Relaxed structures: YTeBr

In YTeBr, one Y atom in 8 was replaced by La or Lu. All runs used one cell of 24 atoms, in which the atoms and the lattice relaxed.

YTeBr (Pmmn), relaxed in r2SCAN+D3(BJ):
{"group": "Pmmn", "origin": 2, "cell": {"a": 4.216, "b": 6.08, "c": 8.133}, "sites": [["Br", "2b", 0.25, 0.75, 0.3781], ["Te", "2b", 0.25, 0.75, 0.873], ["Y", "2a", 0.25, 0.25, 0.851]]}

YTeBr (Pmmn), relaxed in r2SCAN+rVV10:
{"group": "Pmmn", "origin": 2, "cell": {"a": 4.212, "b": 6.079, "c": 8.117}, "sites": [["Br", "2b", 0.25, 0.75, 0.379], ["Te", "2b", 0.25, 0.75, 0.8724], ["Y", "2a", 0.25, 0.25, 0.8508]]}

La substituting for Y in YTeBr (Pmmn), 1 in 8, relaxed in r2SCAN+D3(BJ):
{"group": "Fmm2", "cell": {"a": 12.217, "b": 17.027, "c": 16.3}, "sites": [["Br", "8b", 0.25, 0.25, 0.3109], ["Br", "8c", 0, 0.1232, 0.6871], ["Br", "8c", 0, 0.1402, 0.1955], ["Br", "8d", 0.2499, 0, 0.3106], ["La", "4a", 0, 0, 0.0894], ["Te", "8b", 0.25, 0.25, 0.0613], ["Te", "8c", 0, 0.1238, 0.4342], ["Te", "8c", 0, 0.1252, 0.9389], ["Te", "8d", 0.2459, 0, 0.5607], ["Y", "4a", 0, 0, 0.5723], ["Y", "8c", 0, 0.2461, 0.5715], ["Y", "16e", 0.2492, 0.1255, 0.9243]]}

La substituting for Y in YTeBr (Pmmn), 1 in 8, relaxed in rVV10:
{"group": "Fmm2", "cell": {"a": 12.316, "b": 17.126, "c": 16.189}, "sites": [["Br", "8b", 0.25, 0.25, 0.3072], ["Br", "8c", 0, 0.1234, 0.691], ["Br", "8c", 0, 0.1402, 0.1989], ["Br", "8d", 0.2491, 0, 0.3068], ["La", "4a", 0, 0, 0.0909], ["Te", "8b", 0.25, 0.25, 0.0628], ["Te", "8c", 0, 0.1235, 0.433], ["Te", "8c", 0, 0.1252, 0.9371], ["Te", "8d", 0.2458, 0, 0.5622], ["Y", "4a", 0, 0, 0.5743], ["Y", "8c", 0, 0.246, 0.5725], ["Y", "16e", 0.2491, 0.1254, 0.923]]}

La substituting for Y in YTeBr (Pmmn), 1 in 8, relaxed in r2SCAN+rVV10:
{"group": "Fmm2", "cell": {"a": 12.215, "b": 17.014, "c": 16.264}, "sites": [["Br", "8b", 0.25, 0.25, 0.3104], ["Br", "8c", 0, 0.1232, 0.6876], ["Br", "8c", 0, 0.1402, 0.1959], ["Br", "8d", 0.2497, 0, 0.31], ["La", "4a", 0, 0, 0.0896], ["Te", "8b", 0.25, 0.25, 0.0616], ["Te", "8c", 0, 0.1238, 0.4339], ["Te", "8c", 0, 0.1251, 0.9386], ["Te", "8d", 0.2459, 0, 0.561], ["Y", "4a", 0, 0, 0.5725], ["Y", "8c", 0, 0.2461, 0.5716], ["Y", "16e", 0.2492, 0.1254, 0.9242]]}

Lu substituting for Y in YTeBr (Pmmn), 1 in 8, relaxed in r2SCAN+D3(BJ):
{"group": "Fmm2", "cell": {"a": 12.131, "b": 16.81, "c": 16.252}, "sites": [["Br", "8b", 0.25, 0.25, 0.3108], ["Br", "8c", 0, 0.1202, 0.1867], ["Br", "8c", 0, 0.1256, 0.6897], ["Br", "8d", 0.2495, 0, 0.3107], ["Lu", "4a", 0, 0, 0.0713], ["Te", "8b", 0.25, 0.25, 0.0641], ["Te", "8c", 0, 0.124, 0.9367], ["Te", "8c", 0, 0.1254, 0.4372], ["Te", "8d", 0.2481, 0, 0.064], ["Y", "4a", 0, 0, 0.5753], ["Y", "8c", 0, 0.2488, 0.0753], ["Y", "16e", 0.2499, 0.1248, 0.4257]]}

Lu substituting for Y in YTeBr (Pmmn), 1 in 8, relaxed in rVV10:
{"group": "Fmm2", "cell": {"a": 12.236, "b": 16.918, "c": 16.149}, "sites": [["Br", "8b", 0.25, 0.25, 0.3073], ["Br", "8c", 0, 0.1207, 0.1906], ["Br", "8c", 0, 0.1255, 0.6931], ["Br", "8d", 0.2497, 0, 0.3072], ["Lu", "4a", 0, 0, 0.0727], ["Te", "8b", 0.25, 0.25, 0.0655], ["Te", "8c", 0, 0.124, 0.9353], ["Te", "8c", 0, 0.1254, 0.4355], ["Te", "8d", 0.2483, 0, 0.0655], ["Y", "4a", 0, 0, 0.5763], ["Y", "8c", 0, 0.2489, 0.0765], ["Y", "16e", 0.2498, 0.1249, 0.4245]]}

Lu substituting for Y in YTeBr (Pmmn), 1 in 8, relaxed in r2SCAN+rVV10:
{"group": "Fmm2", "cell": {"a": 12.13, "b": 16.797, "c": 16.219}, "sites": [["Br", "8b", 0.25, 0.25, 0.3104], ["Br", "8c", 0, 0.1201, 0.1871], ["Br", "8c", 0, 0.1256, 0.6901], ["Br", "8d", 0.2496, 0, 0.3103], ["Lu", "4a", 0, 0, 0.0713], ["Te", "8b", 0.25, 0.25, 0.0644], ["Te", "8c", 0, 0.1239, 0.9364], ["Te", "8c", 0, 0.1254, 0.4369], ["Te", "8d", 0.248, 0, 0.0644], ["Y", "4a", 0, 0, 0.5754], ["Y", "8c", 0, 0.2488, 0.0754], ["Y", "16e", 0.2499, 0.1248, 0.4256]]}
